Relaxed structures from a DFT study of the 180° domain wall on (010) in polar orthorhombic (Pca21) Hf0.875Zr0.125O2

They can include metastable forms and reference structures, such as a clean host or a free molecule. Learned potentials proposed many of the starting structures, and made any amorphous part.

The alloy with the wall at one place (63 Hf, 144 O and 9 Zr atoms), relaxed in r2SCAN+rVV10:
216
Lattice="5.0481 5.236 0 -5.0481 5.236 0 -0.0058 -0.0138 45.3923" pbc="T T T"
O -1.326 1.553 0.013
O 1.209 3.765 0.012
O 3.727 4.078 0.02
O -3.84 6.303 0.001
O 1.205 6.302 -0.002
O -1.32 6.783 0.005
O 1.215 8.995 0.022
Hf 0.026 2.521 1.22
Hf -2.503 5.318 1.216
Hf 2.532 5.321 1.218
Hf 0.021 7.752 1.225
O -0.777 5.946 2.238
O 4.26 5.95 2.237
O 1.736 1.87 2.254
O 1.737 7.108 2.252
O -0.847 3.363 2.831
O -3.362 4.458 2.831
O 1.675 4.462 2.835
O -0.857 8.594 2.833
Hf -2.579 2.758 3.891
Hf 2.467 2.759 3.896
Hf -0.053 5.077 3.889
Zr -0.058 10.319 3.884
O -1.308 1.417 4.894
O -3.824 6.44 4.891
O 1.223 6.424 4.885
O -1.295 6.648 4.875
O -1.295 4.016 5.242
O 1.222 3.821 5.257
O 3.742 4.015 5.261
O 1.224 9.042 5.252
Hf -0.042 2.451 6.246
Hf 2.482 5.394 6.247
Hf -0.041 7.682 6.242
Zr -2.567 5.383 6.251
O 1.773 1.925 7.24
O -0.73 5.928 7.232
O 4.307 5.924 7.232
O 1.783 7.157 7.232
O -0.763 3.313 7.936
O 1.772 4.538 7.944
O -0.753 8.543 7.942
O -3.283 4.536 7.955
Hf -2.581 2.777 8.933
Hf 2.471 2.782 8.929
Hf -0.053 5.059 8.931
Hf -0.058 10.296 8.931
O -1.317 1.387 9.898
O -3.842 6.453 9.899
O 1.207 6.452 9.895
O -1.317 6.622 9.894
O 1.209 3.836 10.299
O -1.315 4.003 10.3
O 3.732 4.005 10.302
O 1.207 9.07 10.303
Hf -0.051 2.44 11.263
Hf -2.577 5.4 11.263
Hf 2.469 5.398 11.263
Hf -0.06 7.677 11.262
O 1.783 1.926 12.243
O -0.745 5.919 12.247
O 1.773 7.159 12.237
O 4.296 5.925 12.253
O -0.729 3.305 12.969
O -3.273 4.55 12.967
O 1.786 4.546 12.973
O -0.74 8.537 12.97
Zr -2.58 2.775 13.946
Hf 2.471 2.781 13.95
Hf -0.053 5.058 13.953
Hf -0.055 10.295 13.951
O -1.309 1.379 14.927
O 1.205 6.446 14.928
O -3.838 6.455 14.913
O -1.315 6.623 14.913
O 1.213 3.834 15.322
O -1.308 4.008 15.327
O 3.735 4 15.322
O 1.207 9.077 15.328
Hf -0.048 2.439 16.287
Hf -2.581 5.399 16.283
Hf 2.476 5.396 16.288
Hf -0.054 7.677 16.285
O 1.782 1.92 17.27
O -0.751 5.918 17.261
O 4.309 5.913 17.27
O 1.775 7.15 17.276
O -0.745 3.29 17.99
O -3.26 4.538 17.992
O 1.797 4.533 17.991
O -0.735 8.529 17.995
Hf -2.574 2.779 18.973
Hf 2.475 2.78 18.976
Zr -0.052 5.065 18.969
Hf -0.048 10.294 18.973
O -1.309 1.385 19.939
O -3.835 6.451 19.938
O 1.22 6.458 19.952
O -1.314 6.63 19.954
O 1.221 3.829 20.349
O -1.312 4 20.35
O 3.742 4.008 20.344
O 1.216 9.072 20.344
Hf -0.053 2.442 21.307
Hf -2.574 5.397 21.31
Hf 2.479 5.398 21.311
Hf -0.045 7.68 21.312
O 1.768 1.915 22.291
O -0.754 5.931 22.307
O 4.3 5.926 22.302
O 1.779 7.156 22.302
O -0.734 3.306 23.01
O -3.259 4.541 23.013
O 1.781 4.546 23.009
O -0.727 8.548 23.009
Hf -2.557 2.775 23.995
Zr 2.483 2.767 23.991
Hf -0.036 5.068 23.997
Hf -0.037 10.3 23.996
O -1.299 1.402 24.987
O -3.828 6.429 24.995
O 1.228 6.439 24.99
O -1.293 6.634 24.993
O 1.225 3.816 25.364
O -1.297 4.028 25.355
O 3.758 4.032 25.364
O 1.23 9.041 25.356
Hf -0.049 2.457 26.348
Hf -2.577 5.375 26.345
Hf 2.477 5.38 26.345
Hf -0.049 7.697 26.347
O 1.674 1.844 27.41
O -0.859 5.993 27.4
O 4.199 5.991 27.407
O 1.66 7.065 27.427
O -0.779 3.338 27.984
O -3.297 4.493 27.986
O 1.768 4.487 27.992
O -0.765 8.571 27.997
Hf -2.485 2.704 29.015
Hf 2.558 2.7 29.016
Zr 0.043 5.161 29.012
Hf 0.035 10.376 29.015
O -1.295 1.466 30.227
O 1.232 3.678 30.242
O -1.298 4.165 30.235
O 3.751 4.166 30.235
O -3.822 6.376 30.229
O -1.302 6.707 30.241
O 1.227 8.919 30.231
O 1.23 6.387 30.261
Hf -0.117 2.703 31.446
Hf -0.106 7.938 31.448
Hf -2.642 5.14 31.451
Hf 2.41 5.134 31.456
O -1.838 3.335 32.472
O 3.221 3.336 32.472
O 0.696 4.49 32.488
O 0.69 9.732 32.478
O 0.747 1.838 33.054
O -1.764 5.98 33.061
O 3.274 5.985 33.069
O 0.75 7.085 33.065
Hf -0.042 0.146 34.121
Hf -0.045 5.379 34.123
Zr -2.567 7.706 34.118
Hf 2.478 7.702 34.118
O 1.191 3.812 35.124
O -1.326 4.034 35.116
O 3.735 4.036 35.123
O 1.203 9.048 35.117
O -1.319 1.418 35.473
O -3.853 6.431 35.49
O 1.197 6.445 35.476
O -1.321 6.637 35.492
Hf -0.062 2.774 36.478
Hf -2.584 5.069 36.476
Zr 2.467 5.08 36.484
Hf -0.056 8.011 36.476
O -1.876 3.307 37.468
O 3.185 3.305 37.477
O 0.641 4.523 37.479
O 0.653 9.764 37.474
O 0.653 1.91 38.167
O -1.874 5.927 38.171
O 3.186 5.93 38.18
O 0.664 7.14 38.16
Hf -0.053 0.155 39.163
Hf -0.061 5.396 39.16
Hf -2.586 7.686 39.158
Hf 2.467 7.69 39.161
O -1.321 4.024 40.149
O 1.203 9.055 40.148
O 1.203 3.821 40.154
O 3.727 4.025 40.157
O -1.323 1.415 40.524
O -3.846 6.43 40.52
O 1.2 6.433 40.52
O -1.323 6.654 40.519
Hf -0.047 2.765 41.511
Hf -2.566 5.081 41.505
Hf 2.476 5.082 41.506
Hf -0.046 8.001 41.509
O -1.77 3.383 42.573
O -4.285 4.471 42.559
O 0.752 4.474 42.568
O -1.757 8.632 42.59
O -1.85 5.97 43.148
O 0.679 1.892 43.151
O 3.184 5.975 43.152
O 0.667 7.128 43.16
Hf 2.391 2.519 44.18
Hf -0.139 5.319 44.172
Zr 4.905 5.298 44.173
Hf 2.395 7.758 44.181
O -1.321 4.075 45.382
